Relaxed point defects in BaSr4Ti5O15 (P4/mmm)

Each is one defect in a periodic cell, named by the atoms that it adds and removes. Nearby atoms may have rearranged, and its site needn't be the most stable one. Unless it was free, the lattice is the bulk crystal's, which may come from another functional.

One interstitial Ba atom (Ba6O75Sr20Ti25, charge +2), relaxed in r2SCAN:
126
Lattice="7.8496 -3.9248 0 3.9248 7.8496 0 3.9248 0 19.6243" pbc="T T T"
Ti 5.852 -1.901 1.875
O 9.828 -0.008 1.916
Ti 1.985 2.03 1.879
Ti 5.885 1.996 1.888
Ti 9.786 1.962 1.873
Ti 5.919 5.899 1.873
O 7.862 5.871 1.916
O 7.857 -1.927 1.988
O 2.019 -0.008 1.988
O 5.884 0.001 1.987
O 7.854 1.934 1.985
O 3.946 1.964 1.987
O 5.913 3.905 1.985
O 9.784 3.901 1.99
O 3.951 5.836 1.998
Ba 11.784 3.933 3.678
Sr 7.817 -0.002 3.831
Sr 3.925 0.05 3.83
Sr 3.971 3.942 3.829
Sr 7.867 3.892 3.828
O 5.726 -1.882 3.922
O 9.735 1.791 3.924
O 2.056 2.125 3.921
O 6.069 5.801 3.924
O 5.899 1.963 3.978
O 7.816 -1.814 5.671
O 2.119 0.039 5.673
O 11.821 1.82 5.673
O 9.674 3.89 5.673
Ti 5.819 -1.883 5.784
Ti 9.91 -1.888 5.792
Ti 9.746 1.879 5.784
Ti 5.979 5.807 5.782
Ti 5.905 1.961 5.873
O 5.772 0.004 5.965
O 7.86 1.844 5.977
O 3.934 2.088 5.967
O 6.019 3.929 5.969
O 9.822 0.001 6.124
O 7.858 5.892 6.132
Sr 11.782 3.925 6.643
Sr 7.82 -0.138 7.818
Sr 3.813 0.043 7.817
O 5.893 1.967 7.841
Sr 7.998 3.881 7.818
Sr 3.986 4.05 7.816
O 6.165 -2.203 7.891
O 9.578 -2.226 7.885
O 10.076 2.24 7.896
O 5.621 6.143 7.9
Sr 11.798 3.929 9.119
O 9.807 0.014 9.57
O 7.855 5.908 9.576
O 5.805 0.014 9.728
Ti 5.918 1.949 9.708
O 7.861 1.901 9.72
O 3.933 2.078 9.72
O 5.981 3.94 9.718
Ti 5.84 -1.905 9.817
Ti 9.912 -1.9 9.819
Ti 9.773 1.885 9.808
Ti 5.979 5.806 9.807
O 7.82 -1.835 10.093
O 2.091 0.056 10.105
O 11.797 1.862 10.108
O 9.711 3.925 10.096
O 5.899 1.964 11.72
O 9.929 -1.745 11.766
Sr 7.809 0.009 11.778
Sr 11.838 0.022 11.78
Sr 3.937 0.064 11.778
O 9.704 1.765 11.768
Sr 7.869 3.89 11.778
O 6.101 5.78 11.764
O 9.619 6.002 11.772
Sr 11.78 3.95 12.038
O 7.859 -1.964 13.623
O 11.797 1.949 13.607
O 9.821 3.905 13.616
O 13.757 3.92 13.611
Ti 9.832 -1.878 13.665
O 5.905 -0.001 13.731
O 3.945 1.945 13.721
Ti 5.886 2.01 13.662
O 7.853 1.953 13.729
Ti 9.795 1.976 13.653
O 5.897 3.907 13.72
Ti 5.922 5.922 13.653
Ti 9.777 5.953 13.666
O 9.83 -0.003 13.843
O 7.862 5.876 13.84
O 9.8 -2.042 15.621
Sr 7.836 0.038 15.606
Sr 3.916 0.053 15.606
Sr 11.79 0.055 15.605
O 5.9 1.957 15.627
O 9.865 2.023 15.619
O 13.686 1.986 15.619
Sr 7.855 3.948 15.607
Sr 11.775 3.963 15.619
O 9.894 5.843 15.624
O 7.875 -1.973 17.548
O 11.793 -1.971 17.522
Ti 9.797 -1.902 17.495
O 5.901 -0.016 17.515
O 9.83 -0.011 17.484
O 11.791 1.949 17.549
Ti 5.875 2.026 17.496
O 7.876 1.95 17.511
Ti 9.806 2.028 17.494
Ti 13.725 2.024 17.495
O 5.91 3.918 17.516
O 9.833 3.919 17.547
O 13.759 3.91 17.549
O 7.87 5.878 17.493
Ti 9.806 5.944 17.494
Ba 3.93 0.023 19.53
Ba 7.85 0.027 19.52
Ba 11.773 0.013 19.521
Ba 7.859 3.949 19.52
Ba 11.787 3.939 19.529
O 9.83 -1.946 19.589
O 5.903 1.962 19.583
O 9.818 1.961 19.596
O 13.752 1.967 19.592
O 9.81 5.892 19.59

One interstitial Sr atom (Ba5O75Sr21Ti25, charge +2), loosely relaxed in r2SCAN:
126
Lattice="7.8496 -3.9248 0 3.9248 7.8496 0 3.9248 0 19.6243" pbc="T T T"
O 5.92 -1.956 0.036
O 1.965 1.952 0.033
O 5.895 1.961 0.02
O 9.837 1.982 0.026
O 5.874 5.906 0.031
Ti 5.884 -1.971 1.945
Ti 2 1.963 1.946
O 5.903 0.034 2.038
O 9.814 0.019 1.962
Ti 5.904 1.936 1.956
Ti 9.812 1.905 1.967
O 3.942 1.983 2.034
O 7.85 1.991 2.034
O 5.892 3.938 2.033
Ti 5.938 5.842 1.956
O 7.859 5.919 1.962
O 7.852 -1.943 2.113
O 1.967 0.034 2.108
O 9.822 3.949 2.1
O 3.938 5.907 2.1
Sr 11.784 3.91 3.67
Sr 3.92 0.032 3.875
Sr 7.829 -0.014 3.882
Sr 3.985 3.944 3.884
Sr 7.876 3.872 3.886
O 5.712 -1.836 3.962
O 9.724 1.808 3.968
O 5.896 1.979 4.02
O 2.082 2.178 3.964
O 6.083 5.806 3.968
O 7.829 -1.827 5.671
O 2.098 0.066 5.66
O 11.816 1.856 5.656
O 9.705 3.934 5.666
Ti 5.826 -1.902 5.806
Ti 9.901 -1.891 5.806
Ti 5.976 5.804 5.836
Ti 5.893 1.948 5.92
Ti 9.752 1.884 5.853
O 5.8 0.015 6.013
O 7.863 1.893 6.011
O 3.934 2.094 6.026
O 6.005 3.943 6.015
O 9.814 0.017 6.167
O 7.864 5.917 6.17
Sr 11.795 3.931 6.648
Sr 7.805 -0.11 7.848
O 6.18 -2.207 7.938
O 9.563 -2.234 7.931
Sr 3.8 0.062 7.856
O 5.905 1.968 7.883
O 10.068 2.247 7.893
Sr 7.987 3.895 7.852
Sr 3.981 4.085 7.859
O 5.63 6.148 7.899
Sr 11.768 3.942 9.129
O 9.84 -0.002 9.597
O 7.863 5.861 9.612
Ti 5.818 -1.851 9.839
Ti 9.867 -1.85 9.834
O 5.808 -0.005 9.758
O 7.863 1.846 9.758
O 3.931 2.027 9.759
Ti 5.878 2.02 9.751
O 5.99 3.922 9.764
Ti 9.732 1.934 9.88
Ti 5.953 5.873 9.867
O 2.083 -0.012 10.121
O 11.821 1.846 10.106
O 9.705 3.865 10.139
O 7.85 -1.851 10.15
O 9.944 -1.779 11.81
Sr 7.792 0.015 11.825
Sr 11.819 0.041 11.825
Sr 3.918 0.084 11.818
O 9.721 1.739 11.806
O 5.898 1.959 11.764
Sr 7.859 3.917 11.832
O 6.093 5.769 11.814
O 9.628 5.99 11.808
Sr 11.783 3.958 12.072
O 7.864 -1.97 13.671
Ti 9.828 -1.882 13.708
Ti 5.879 2.008 13.71
Ti 9.787 1.974 13.728
O 11.799 1.953 13.661
O 9.83 3.901 13.657
O 13.755 3.915 13.667
Ti 5.913 5.916 13.723
Ti 9.771 5.951 13.714
O 5.904 -0.002 13.776
O 3.951 1.937 13.78
O 7.858 1.946 13.771
O 5.896 3.904 13.774
O 9.839 -0.006 13.887
O 7.865 5.861 13.883
O 9.792 -2.028 15.681
Sr 3.924 0.016 15.665
Sr 7.846 -0.001 15.665
Sr 11.795 0.019 15.67
O 5.904 1.965 15.686
O 9.853 2.03 15.678
O 13.684 1.991 15.679
Sr 7.864 3.922 15.672
Sr 11.783 3.931 15.692
O 9.889 5.855 15.68
O 9.815 0.013 17.55
Ti 9.825 -1.985 17.555
O 7.862 -1.946 17.617
O 11.779 -1.944 17.576
O 5.89 0.008 17.575
Ti 5.902 1.942 17.552
Ti 9.831 1.945 17.578
Ti 13.753 1.946 17.576
O 7.859 1.979 17.58
O 11.777 1.974 17.608
O 5.897 3.941 17.584
O 9.821 3.943 17.607
O 13.746 3.934 17.607
O 7.856 5.903 17.552
Ti 9.833 5.865 17.565
Ba 3.942 -0.002 19.581
Ba 7.861 0.001 19.584
Ba 11.783 -0.012 19.586
Ba 7.87 3.918 19.589
Ba 11.789 3.915 19.598

O in place of one Ba atom (Ba4O76Sr20Ti25, charge -2), loosely relaxed in r2SCAN:
125
Lattice="7.8496 -3.9248 0 3.9248 7.8496 0 3.9248 0 19.6243" pbc="T T T"
O 5.867 -1.984 0.005
Ba 7.812 -0.06 0.008
Ba 3.88 0.006 0
O 1.969 1.986 0.001
O 5.896 1.961 0.009
Ba 3.956 3.935 0.009
Ba 7.836 3.906 0.02
O 5.881 5.879 0
O 9.799 1.728 0.153
Ti 5.911 -2.042 1.95
O 5.865 -0.014 2.045
Ti 1.926 1.929 1.982
Ti 5.898 1.941 2.028
O 3.9 1.967 2.048
Ti 5.853 5.929 1.985
O 7.833 5.883 2.04
O 7.829 -1.947 2.12
O 1.981 -0.003 2.109
O 9.788 -0.013 2.078
O 7.819 1.95 2.108
O 5.873 3.927 2.07
Ti 9.852 1.963 2.18
O 9.753 3.899 2.167
O 3.916 5.856 2.173
Sr 3.937 -0.02 3.93
Sr 11.794 3.949 3.947
O 5.85 -1.941 3.996
Sr 7.833 -0.027 3.961
O 5.845 1.943 3.985
O 9.779 1.906 4.027
O 1.97 1.956 3.993
Sr 3.937 3.881 3.968
Sr 7.816 3.953 3.96
O 5.923 5.898 3.996
Ti 5.884 -1.968 5.896
O 7.845 -1.967 5.909
Ti 9.816 -1.962 5.907
Ti 5.892 1.955 5.924
O 7.845 1.965 5.943
O 11.768 1.968 5.916
O 5.878 3.924 5.911
O 9.804 3.918 5.925
Ti 5.882 5.888 5.902
O 1.954 -0.002 5.955
O 5.886 0.006 5.954
O 9.807 -0.002 5.957
O 3.918 1.962 5.96
Ti 9.815 1.959 5.978
O 7.845 5.886 5.975
O 5.924 -1.962 7.872
O 9.782 -1.944 7.878
Sr 3.927 0.001 7.856
Sr 7.846 -0.014 7.871
O 5.895 1.998 7.868
O 9.83 1.962 7.879
Sr 3.934 3.919 7.871
Sr 7.845 3.94 7.871
Sr 11.784 3.943 7.865
O 5.856 5.859 7.878
Ti 5.891 -1.959 9.811
Ti 9.821 -1.956 9.822
O 7.857 -1.949 9.85
O 1.965 0.007 9.774
O 5.891 0.01 9.792
O 9.82 0.014 9.842
O 3.936 1.974 9.787
Ti 5.897 1.969 9.821
O 7.859 1.971 9.799
Ti 9.818 1.973 9.846
O 11.78 1.969 9.842
O 9.822 3.937 9.788
Ti 5.894 5.901 9.81
O 7.852 5.898 9.777
O 5.896 3.937 9.852
O 9.864 -2.003 11.741
O 5.898 1.943 11.742
O 9.801 2.034 11.743
O 9.776 5.891 11.743
Sr 3.938 0.011 11.774
Sr 7.846 0.001 11.774
Sr 11.79 -0.002 11.772
Sr 7.858 3.942 11.776
Sr 11.783 3.942 11.773
O 5.932 5.953 11.761
O 7.867 -1.945 13.623
O 9.834 0.039 13.579
O 5.906 3.933 13.641
Ti 9.816 -1.951 13.731
O 5.9 0.01 13.684
O 3.943 1.982 13.705
Ti 5.894 1.971 13.73
O 7.868 1.977 13.698
Ti 9.819 1.957 13.714
O 11.788 1.99 13.655
O 9.818 3.941 13.7
Ti 5.895 5.899 13.717
O 7.86 5.91 13.732
Ti 9.82 5.891 13.728
O 13.753 3.952 13.773
O 9.795 -1.738 15.597
O 9.87 1.943 15.64
O 13.717 1.89 15.624
O 5.922 1.98 15.632
O 9.91 5.904 15.623
Sr 3.967 0.013 15.67
Sr 7.845 0.006 15.695
Sr 11.776 0.01 15.684
Sr 7.849 3.905 15.678
Sr 11.721 3.949 15.662
O 13.726 4.036 17.152
O 7.91 5.803 17.399
O 11.795 -1.913 17.503
O 5.926 0.008 17.517
Ti 9.799 -2.02 17.6
O 7.885 -1.939 17.591
O 9.848 0.039 17.607
O 7.885 1.97 17.567
Ti 9.784 1.96 17.619
O 11.854 1.99 17.623
Ti 13.755 2.004 17.556
O 5.913 3.921 17.57
O 9.863 3.923 17.567
Ti 9.747 5.942 17.644
Ti 5.81 1.961 17.659
O 14.173 2.979 19.159

O in place of one Ba atom (Ba4O76Sr20Ti25, charge -1, atomic moments summing to 0.9 μB), loosely relaxed in r2SCAN:
125
Lattice="7.8496 -3.9248 0 3.9248 7.8496 0 3.9248 0 19.6243" pbc="T T T"
Ba 7.827 -0.068 0
Ba 3.888 -0.012 0.002
Ba 3.936 3.905 0.012
Ba 7.845 3.924 0.004
O 9.758 1.922 0.154
Ti 5.938 -2.079 1.969
O 5.868 0.022 2.038
Ti 1.938 1.873 1.984
Ti 5.908 1.899 2.021
O 3.905 1.997 2.048
O 7.836 1.984 2.031
O 5.872 3.959 2.047
Ti 5.875 5.868 1.976
O 7.825 5.91 2.022
O 7.832 -1.912 2.105
O 1.979 0.021 2.107
O 9.78 0.039 2.053
O 9.757 3.923 2.14
Ti 9.856 1.916 2.247
O 3.895 5.87 2.183
Sr 3.951 -0.052 3.931
O 5.848 -1.928 3.972
Sr 7.837 -0.063 3.976
O 1.954 2.007 3.973
O 5.9 1.982 3.971
Sr 3.965 3.84 3.966
Sr 7.826 3.927 3.962
Sr 11.818 3.916 3.951
O 5.917 5.906 3.98
O 9.716 1.959 4.055
Ti 5.907 -2.019 5.898
Ti 9.842 -2.009 5.903
O 7.837 -1.928 5.902
O 1.946 0.028 5.922
O 5.876 0.028 5.931
Ti 5.922 1.911 5.932
O 3.915 1.996 5.915
O 11.755 2.005 5.89
O 9.796 3.949 5.922
O 5.87 3.953 5.916
Ti 5.905 5.844 5.888
O 9.803 0.029 5.968
Ti 9.842 1.911 6.004
O 7.836 1.999 5.988
O 7.833 5.923 5.958
O 5.907 -1.944 7.866
O 9.795 -1.943 7.867
Sr 7.855 -0.056 7.877
Sr 3.941 -0.032 7.852
O 5.848 2.007 7.868
O 9.849 2.017 7.894
Sr 3.945 3.872 7.872
Sr 7.859 3.904 7.869
Sr 11.794 3.912 7.867
O 5.828 5.906 7.869
O 9.797 -3.895 9.799
Ti 9.829 -2.01 9.82
O 7.842 -1.92 9.839
O 5.878 0.032 9.795
O 9.803 0.034 9.812
Ti 5.908 1.915 9.824
O 3.92 2.003 9.815
O 7.844 2.005 9.78
O 5.879 3.962 9.835
O 9.801 3.96 9.83
Ti 5.9 5.848 9.786
Ti 9.82 5.844 9.815
O 7.838 5.931 9.766
Ti 9.83 1.918 9.853
O 11.769 2.003 9.871
O 9.837 -1.945 11.753
Sr 3.945 -0.01 11.769
Sr 7.852 -0.032 11.781
Sr 11.782 -0.047 11.768
O 5.905 1.972 11.755
O 9.765 2.003 11.757
Sr 7.863 3.897 11.769
Sr 11.781 3.921 11.768
O 9.766 5.942 11.755
O 5.944 5.958 11.755
O 7.857 -1.917 13.642
O 11.777 2.017 13.641
Ti 9.815 -1.992 13.729
O 5.885 0.042 13.721
O 9.82 0.048 13.667
Ti 5.9 1.934 13.741
Ti 9.826 1.929 13.718
O 3.934 2.009 13.703
O 7.858 2.007 13.726
O 5.889 3.966 13.652
O 9.805 3.963 13.688
O 13.739 3.964 13.742
Ti 5.9 5.858 13.651
Ti 9.818 5.861 13.733
O 7.85 5.94 13.758
O 9.799 -1.839 15.628
O 13.669 1.93 15.616
O 9.864 1.99 15.649
O 9.922 5.909 15.631
Sr 3.947 0.007 15.665
Sr 7.858 -0.025 15.69
Sr 11.76 -0.033 15.66
O 5.893 2.036 15.656
Sr 7.858 3.862 15.664
Sr 11.733 3.938 15.653
O 13.659 4 17.331
O 7.91 5.835 17.314
Ti 13.741 1.941 17.446
O 11.78 -1.893 17.517
O 5.913 0.033 17.514
Ti 9.812 -2.025 17.631
O 7.864 -1.903 17.6
O 9.828 0.045 17.587
Ti 9.795 1.929 17.622
O 7.869 1.998 17.566
O 11.814 2 17.623
O 5.907 3.986 17.624
O 9.844 3.956 17.578
Ti 9.774 5.878 17.633
Ti 5.819 1.883 17.667
O 14.556 2.77 19.186
O 9.793 -1.962 19.618
O 5.905 1.995 19.622
O 9.806 1.981 19.621
O 9.801 5.866 19.618

O in place of one Sr atom (Ba5O76Sr19Ti25, charge -2), loosely relaxed in r2SCAN:
125
Lattice="7.8496 -3.9248 0 3.9248 7.8496 0 3.9248 0 19.6243" pbc="T T T"
Ba 0.011 0.021 0.007
Ba 3.93 0.021 0.002
Ba 7.865 0.007 0.006
O 9.832 1.976 0.002
Ba 3.934 3.933 -0.001
Ba 7.863 3.935 0.005
O 5.893 0.035 2.033
O 9.811 0.04 2.015
Ti 5.901 1.934 2.049
Ti 9.839 1.933 2.038
O 3.915 2.001 1.985
O 5.888 3.957 2.013
O 7.866 5.928 1.974
Ti 5.904 -1.987 2.055
O 7.853 -1.926 2.053
O 1.962 0.041 2.062
Ti 1.991 1.939 2.059
O 7.842 2.003 2.053
O 9.817 3.955 2.052
O 3.939 5.928 2.061
Ti 5.917 5.856 2.061
O 5.853 -1.929 3.949
O 5.793 1.999 3.927
O 6.017 5.883 3.925
Sr 3.956 -0.036 4.02
Sr 7.875 -0.022 3.994
O 2 2.049 3.957
O 9.813 1.95 3.956
Sr 3.932 3.871 4
Sr 7.85 3.914 3.994
Sr 11.781 3.917 4.003
O 11.83 1.945 5.624
O 7.816 1.967 5.697
O 7.856 -1.873 5.823
O 2.017 0.027 5.801
O 9.74 3.936 5.835
O 5.866 0.026 5.895
Ti 5.948 1.91 5.926
Ti 9.868 1.942 5.906
O 5.906 3.96 5.913
Ti 5.838 5.877 5.947
Ti 9.796 -2.05 5.975
Ti 5.909 -2.048 5.966
O 9.828 0.073 6.004
O 3.923 2.008 5.957
O 7.861 5.93 5.958
O 10.604 2.131 7.846
O 9.824 -1.962 7.86
O 5.883 -1.916 7.86
Sr 7.821 -0.153 7.876
Sr 3.904 -0.001 7.876
O 6.009 1.961 7.852
O 9.144 2.006 7.871
Sr 3.975 3.818 7.874
Sr 7.789 4.068 7.871
O 5.839 5.876 7.866
O 9.856 0.024 9.704
O 3.937 1.95 9.748
Ti 5.875 -1.952 9.801
Ti 9.786 -1.948 9.795
O 5.873 -0.018 9.814
Ti 5.931 1.995 9.818
Ti 9.849 2.015 9.832
O 5.904 3.912 9.803
O 7.865 5.884 9.756
Ti 5.816 5.975 9.798
O 7.868 -1.897 9.918
O 2.031 0.005 9.922
O 9.748 3.9 9.902
O 7.815 1.926 10.02
O 11.827 1.938 10.095
Sr 3.931 0.046 11.727
Sr 11.781 0.005 11.745
Sr 7.839 3.966 11.74
Sr 11.76 3.992 11.714
O 9.894 -1.885 11.759
Sr 7.844 0.027 11.755
O 9.807 1.884 11.759
O 5.792 1.951 11.785
O 6.04 5.835 11.786
O 9.756 5.893 11.765
O 7.868 -1.999 13.654
Ti 9.798 -1.91 13.706
O 5.915 -0.026 13.724
O 7.858 1.935 13.691
O 11.8 1.93 13.661
Ti 5.866 2.016 13.71
Ti 9.797 2.011 13.696
O 5.904 3.898 13.74
O 9.839 3.894 13.663
O 13.758 3.903 13.658
Ti 5.879 5.941 13.667
Ti 9.789 5.942 13.706
O 9.831 -0.024 13.763
O 3.93 1.93 13.782
O 7.877 5.857 13.8
Sr 3.918 0.047 15.648
Sr 7.846 0.047 15.647
Sr 11.774 0.056 15.646
O 9.846 1.98 15.635
Sr 7.849 3.967 15.648
Sr 11.772 3.973 15.637
O 9.886 5.849 15.648
O 9.784 -2.015 15.651
O 5.929 1.945 15.658
O 13.72 1.976 15.657
O 11.795 -1.975 17.538
O 5.906 -0.015 17.55
O 9.833 -0.013 17.535
O 7.871 5.868 17.541
O 7.873 -1.98 17.59
Ti 9.804 -1.904 17.604
O 7.876 1.943 17.559
O 11.795 1.943 17.577
Ti 5.878 2.023 17.601
Ti 9.807 2.027 17.609
Ti 13.732 2.026 17.577
O 5.911 3.918 17.559
O 9.834 3.914 17.569
O 13.761 3.912 17.582
Ti 9.812 5.947 17.605
O 9.84 -1.947 19.591
O 5.886 1.967 19.585
O 9.83 1.964 19.582
O 9.81 5.906 19.583

O in place of one Ti atom (Ba5O76Sr20Ti24, charge -2), loosely relaxed in r2SCAN:
125
Lattice="7.8496 -3.9248 0 3.9248 7.8496 0 3.9248 0 19.6243" pbc="T T T"
Ba 7.931 -0.081 0.048
Ba 0.073 0.062 0.038
Ba 3.853 3.839 0.031
O 5.861 5.91 0.029
O 5.817 1.947 0.067
O 2.638 1.39 1.785
Ti 5.93 -2.016 2.026
Ti 5.994 1.848 2.008
O 7.826 1.974 2.044
Ti 9.907 1.961 2.024
Ti 5.927 5.746 2.017
O 7.778 5.857 2.048
O 7.697 -1.974 2.059
O 5.853 0.002 2.054
O 9.887 0.191 2.066
O 5.771 3.907 2.066
O 9.718 3.963 2.06
O 3.969 6.073 2.067
O 2.144 0.118 2.297
O 3.882 1.823 2.42
Sr 7.986 -0.115 3.868
Sr 11.898 4.029 3.927
O 5.843 -1.933 4.015
O 5.914 1.979 3.981
O 9.789 2.019 4.003
Sr 3.831 3.828 3.973
Sr 7.891 3.887 3.997
O 5.874 5.911 3.974
Sr 3.971 -0.085 4.063
O 9.695 -1.85 4.18
Ti 5.929 -2.016 5.928
Ti 9.857 -2.013 5.915
Ti 5.93 1.91 5.899
Ti 9.852 1.931 5.906
O 11.759 2.016 5.945
O 5.862 3.951 5.927
Ti 5.9 5.836 5.902
O 7.8 -1.943 6.044
O 1.958 0.004 5.983
O 5.873 0.028 5.976
O 9.813 0.066 6.029
O 3.937 1.988 5.962
O 7.838 2.01 5.968
O 9.779 3.96 5.956
O 7.814 5.911 5.962
O 5.815 -1.945 7.902
O 9.792 -1.915 7.939
Sr 3.931 -0.035 7.863
Sr 7.873 -0.027 7.855
O 5.872 2.019 7.885
O 9.807 2.05 7.899
Sr 3.94 3.886 7.857
Sr 7.858 3.905 7.855
Sr 11.797 3.899 7.856
O 5.847 5.887 7.89
O 9.779 -3.891 9.827
Ti 9.83 -2.004 9.803
O 7.807 -1.921 9.83
O 5.857 0.036 9.802
O 9.785 0.047 9.821
Ti 5.903 1.917 9.794
Ti 9.828 1.924 9.791
O 7.825 2.008 9.82
O 11.745 2.01 9.843
Ti 5.9 5.843 9.807
Ti 9.824 5.844 9.801
O 7.81 5.93 9.83
O 3.902 2.002 9.852
O 5.853 3.958 9.853
O 9.779 3.965 9.87
Sr 3.925 -0.028 11.744
Sr 7.858 -0.027 11.738
Sr 11.784 -0.029 11.742
O 5.881 1.971 11.75
Sr 7.85 3.9 11.742
Sr 11.789 3.903 11.745
O 9.758 -1.901 11.766
O 9.774 1.979 11.765
O 5.864 5.947 11.76
O 9.761 5.961 11.764
Ti 9.832 -2.001 13.69
O 7.806 -1.915 13.681
O 5.859 0.026 13.727
O 9.789 0.043 13.715
Ti 5.909 1.915 13.684
Ti 9.834 1.924 13.667
O 3.889 2.006 13.663
O 7.836 2.001 13.706
O 11.751 2.011 13.672
O 5.865 3.973 13.652
O 9.777 3.955 13.654
O 13.707 3.971 13.681
Ti 9.827 5.841 13.677
Ti 5.903 5.85 13.691
O 7.821 5.937 13.707
O 9.732 -1.926 15.625
Sr 7.861 -0.051 15.625
Sr 3.922 -0.034 15.635
Sr 11.792 -0.022 15.631
O 9.853 2.024 15.645
O 13.693 2.025 15.632
O 5.838 2.051 15.554
Sr 7.857 3.9 15.632
Sr 11.795 3.903 15.634
O 9.781 5.831 15.641
O 11.721 -1.938 17.45
O 5.869 -0.012 17.45
Ti 5.921 1.9 17.521
Ti 9.834 1.909 17.549
O 7.859 1.97 17.466
O 5.881 3.986 17.482
O 13.715 3.957 17.545
O 7.804 -1.95 17.561
Ti 9.848 -2.012 17.589
O 9.793 0.03 17.554
Ti 13.769 1.919 17.609
O 11.75 1.988 17.603
O 9.778 3.936 17.613
Ti 9.815 5.826 17.572
O 7.831 5.92 17.561
O 5.827 2.002 19.281
O 9.793 -1.954 19.575
Ba 7.847 -0.036 19.58
O 13.758 1.998 19.597
Ba 11.78 3.904 19.609

O in place of one Ti atom (Ba5O76Sr20Ti24, charge -4), loosely relaxed in r2SCAN:
125
Lattice="7.8496 -3.9248 0 3.9248 7.8496 0 3.9248 0 19.6243" pbc="T T T"
Ba 7.843 -3.922 -0.001
Ba 3.902 -0.001 0.004
Ba 7.845 -0.009 -0.001
Ba 3.905 3.897 0.004
O 7.858 1.982 1.942
Ti 5.89 -1.989 2.048
O 7.784 -1.945 1.972
O 1.938 -0.013 2.007
O 5.851 0.007 1.988
O 9.797 0.039 2.003
O 5.861 3.924 2.002
O 9.777 3.951 1.988
Ti 5.861 5.843 2.042
O 3.9 5.9 1.986
O 7.801 5.892 2.002
Ti 1.968 1.935 2.091
Ti 5.895 1.916 2.098
O 3.926 1.972 2.056
Ti 9.795 1.956 2.051
O 1.829 1.977 3.82
O 5.806 -1.951 3.922
O 6.064 1.936 3.901
O 9.807 2.03 3.918
O 5.83 5.841 3.931
Sr 3.836 -0.092 4.001
Sr 7.832 3.898 4.013
Sr 3.817 3.984 4.014
Sr 7.927 -0.096 4.107
Sr 11.871 4.026 4.121
O 3.99 1.942 5.293
Ti 5.889 -1.973 5.928
O 7.674 -1.94 5.886
O 2.003 -0.149 5.927
O 5.781 0.001 5.926
O 9.831 0.16 5.901
Ti 9.774 1.944 5.933
Ti 5.853 1.965 5.946
O 7.835 1.983 5.858
O 5.791 3.862 5.916
O 9.773 3.957 5.93
O 7.784 5.773 5.911
Ti 5.867 5.915 5.932
O 11.74 2.024 5.951
O 4.045 1.943 6.709
Sr 7.923 -0.098 7.72
Sr 11.88 4.034 7.735
Sr 7.852 3.914 7.844
O 5.85 -1.943 7.914
Sr 3.847 -0.138 7.877
O 6.217 1.942 7.948
O 9.704 1.988 7.921
Sr 3.803 4.031 7.861
O 5.866 5.83 7.899
O 9.592 -1.92 8.038
O 3.937 1.98 9.716
Ti 9.844 -1.998 9.762
Ti 5.91 1.905 9.771
Ti 9.787 1.946 9.837
O 11.751 2.001 9.801
Ti 5.869 5.834 9.818
Ti 9.835 5.846 9.828
O 5.856 0.008 9.873
O 9.807 0.042 9.902
O 5.859 3.927 9.873
O 9.764 3.949 9.857
O 13.731 3.92 9.861
O 7.802 5.896 9.851
O 7.789 -1.959 9.988
O 7.855 1.983 10.058
Sr 3.918 -0.036 11.736
Sr 7.857 -0.035 11.748
Sr 11.771 -0.036 11.742
Sr 11.792 3.894 11.735
O 9.875 -1.939 11.817
O 5.748 1.97 11.793
O 9.908 2.024 11.8
Sr 7.838 3.916 11.758
O 5.824 5.901 11.786
O 9.706 5.905 11.794
O 7.827 2 13.633
Ti 9.827 -2.008 13.692
O 7.815 -1.929 13.664
O 5.864 0.025 13.719
O 9.779 0.035 13.71
Ti 5.889 1.915 13.685
Ti 9.824 1.923 13.709
O 5.863 3.954 13.709
O 9.776 3.958 13.733
O 13.701 3.951 13.722
Ti 5.888 5.844 13.721
Ti 9.817 5.843 13.701
O 7.812 5.932 13.726
O 3.896 1.996 13.808
O 11.756 1.998 13.778
Sr 3.925 -0.03 15.644
Sr 7.844 -0.026 15.646
Sr 11.773 -0.029 15.649
O 5.917 1.996 15.634
O 9.745 1.99 15.639
O 13.729 1.99 15.649
Sr 7.844 3.887 15.648
O 9.8 5.918 15.643
O 9.722 -1.926 15.651
Sr 11.771 3.898 15.651
O 11.745 -1.937 17.504
O 5.857 0.02 17.531
O 9.794 0.025 17.537
O 11.75 1.991 17.522
O 5.861 3.953 17.531
O 9.79 3.95 17.536
O 13.714 3.951 17.535
O 7.83 5.911 17.539
Ti 9.81 -2.002 17.593
O 7.814 -1.93 17.561
Ti 5.895 1.918 17.599
Ti 9.81 1.918 17.617
Ti 13.742 1.919 17.608
O 7.83 1.987 17.552
Ti 9.813 5.845 17.604
O 5.861 1.971 19.516
O 9.797 1.963 19.544
O 13.731 1.978 19.545
O 9.781 -1.951 19.552
Ba 11.757 3.917 19.617
O 9.781 5.883 19.566
